Relaxed surfaces of CuMgO2 (C2/m)

Miller indices refer to the conventional cell with roughly a = 5.5 Å, b = 2.9 Å, c = 5.5 Å, beta = 116.0°. A slab's termination, or an adsorbate's site, needn't be the most stable one. Unless it was free, the lattice is the bulk crystal's, which may come from another functional.

A (10-1) slab (4 Cu, 4 Mg and 8 O atoms), relaxed in RPBE:
16
Lattice="2.9062 0 0 0 5.6658 0 0 0 22.883" pbc="T T F"
O 1.453 1.874 7.298
Cu 0 3.241 7.48
Mg 0 0.476 7.736
O 1.453 4.616 7.857
O 0 0.545 9.818
Cu 1.453 1.908 10.162
Mg 1.453 4.72 10.153
O 0 3.243 10.547
O 1.453 4.92 12.337
Cu 0 0.589 12.721
Mg 0 3.442 12.73
O 1.453 1.951 13.065
O 0 3.547 15.027
Mg 1.453 2.021 15.148
Cu 1.453 4.922 15.404
O 0 0.623 15.586

A (10-1) slab with N added as an adsorbate (8 Cu, 8 Mg, 1 N and 16 O atoms, net moment 2.5 μB), relaxed in RPBE with the first 18 atoms held:
33
Lattice="-5.8124 0 0 -2.9062 -5.6658 0 0 0 22.883" pbc="T T F"
O -7.265 -3.792 6.048
O -4.359 -3.792 6.048
Cu -5.812 -2.424 6.23
Cu -2.906 -2.424 6.23
Mg -5.812 -5.19 6.486
Mg -2.906 -5.19 6.486
O -4.359 -1.05 6.607
O -1.453 -1.05 6.607
O -5.812 -5.12 8.568
O -2.906 -5.12 8.568
Cu -7.265 -3.758 8.912
Cu -4.359 -3.758 8.912
Mg -4.359 -0.945 8.903
Mg -1.453 -0.945 8.903
O -5.812 -2.423 9.297
O -2.906 -2.423 9.297
O -4.359 -0.746 11.087
O -1.453 -0.746 11.087
Mg -5.813 -2.219 11.372
Mg -2.906 -2.234 11.389
Cu -5.812 -5.066 11.501
Cu -2.906 -5.066 11.558
O -7.222 -3.67 11.941
O -4.402 -3.669 11.942
O -2.904 -2.198 13.605
Mg -7.194 -3.53 14.048
Mg -4.429 -3.528 14.048
O -5.812 -1.945 14.321
O -2.906 -4.753 14.639
O -5.811 -4.864 14.726
N -2.906 -1.579 14.807
Cu -4.454 -0.478 14.761
Cu -1.358 -0.477 14.76

A (10-1) slab with N added as an adsorbate (8 Cu, 8 Mg, 1 N and 16 O atoms, net moment 1.1 μB), relaxed in RPBE with the first 18 atoms held:
33
Lattice="-5.8124 0 0 -2.9062 -5.6658 0 0 0 22.883" pbc="T T F"
O -7.265 -3.792 6.048
O -4.359 -3.792 6.048
Cu -5.812 -2.424 6.23
Cu -2.906 -2.424 6.23
Mg -5.812 -5.19 6.486
Mg -2.906 -5.19 6.486
O -4.359 -1.05 6.607
O -1.453 -1.05 6.607
O -5.812 -5.12 8.568
O -2.906 -5.12 8.568
Cu -7.265 -3.758 8.912
Cu -4.359 -3.758 8.912
Mg -4.359 -0.945 8.903
Mg -1.453 -0.945 8.903
O -5.812 -2.423 9.297
O -2.906 -2.423 9.297
O -4.359 -0.746 11.087
O -1.453 -0.746 11.087
Mg -2.906 -2.211 11.445
Cu -5.812 -5.071 11.466
Cu -2.906 -5.077 11.5
Mg -5.812 -2.207 11.478
O -7.261 -3.711 11.89
O -4.363 -3.712 11.89
O -5.812 -2.018 13.648
O -2.907 -1.979 13.804
Mg -7.324 -3.456 13.924
Mg -4.3 -3.457 13.924
Cu -4.437 -0.7 14.285
Cu -1.374 -0.7 14.285
O -2.905 -4.92 14.407
N -5.811 -5.498 15.087
O -5.812 -4.194 15.212

A (10-1) slab (8 Cu, 8 Mg and 16 O atoms), relaxed in RPBE with the first 18 atoms held:
32
Lattice="-5.8124 0 0 -2.9062 -5.6658 0 0 0 22.883" pbc="T T F"
O -7.265 -3.792 6.048
O -4.359 -3.792 6.048
Cu -5.812 -2.424 6.23
Cu -2.906 -2.424 6.23
Mg -5.812 -5.19 6.486
Mg -2.906 -5.19 6.486
O -4.359 -1.05 6.607
O -1.453 -1.05 6.607
O -5.812 -5.12 8.568
O -2.906 -5.12 8.568
Cu -7.265 -3.758 8.912
Cu -4.359 -3.758 8.912
Mg -4.359 -0.945 8.903
Mg -1.453 -0.945 8.903
O -5.812 -2.423 9.297
O -2.906 -2.423 9.297
O -4.359 -0.746 11.087
O -1.453 -0.746 11.087
Cu -5.812 -5.077 11.466
Cu -2.906 -5.077 11.466
Mg -5.812 -2.225 11.479
Mg -2.906 -2.227 11.469
O -7.266 -3.716 11.805
O -4.359 -3.716 11.805
O -5.812 -2.127 13.768
O -2.907 -2.127 13.769
Mg -7.265 -3.653 13.886
Mg -4.359 -3.654 13.885
Cu -4.357 -0.753 14.14
Cu -1.453 -0.753 14.14
O -5.812 -5.05 14.331
O -2.905 -5.052 14.317
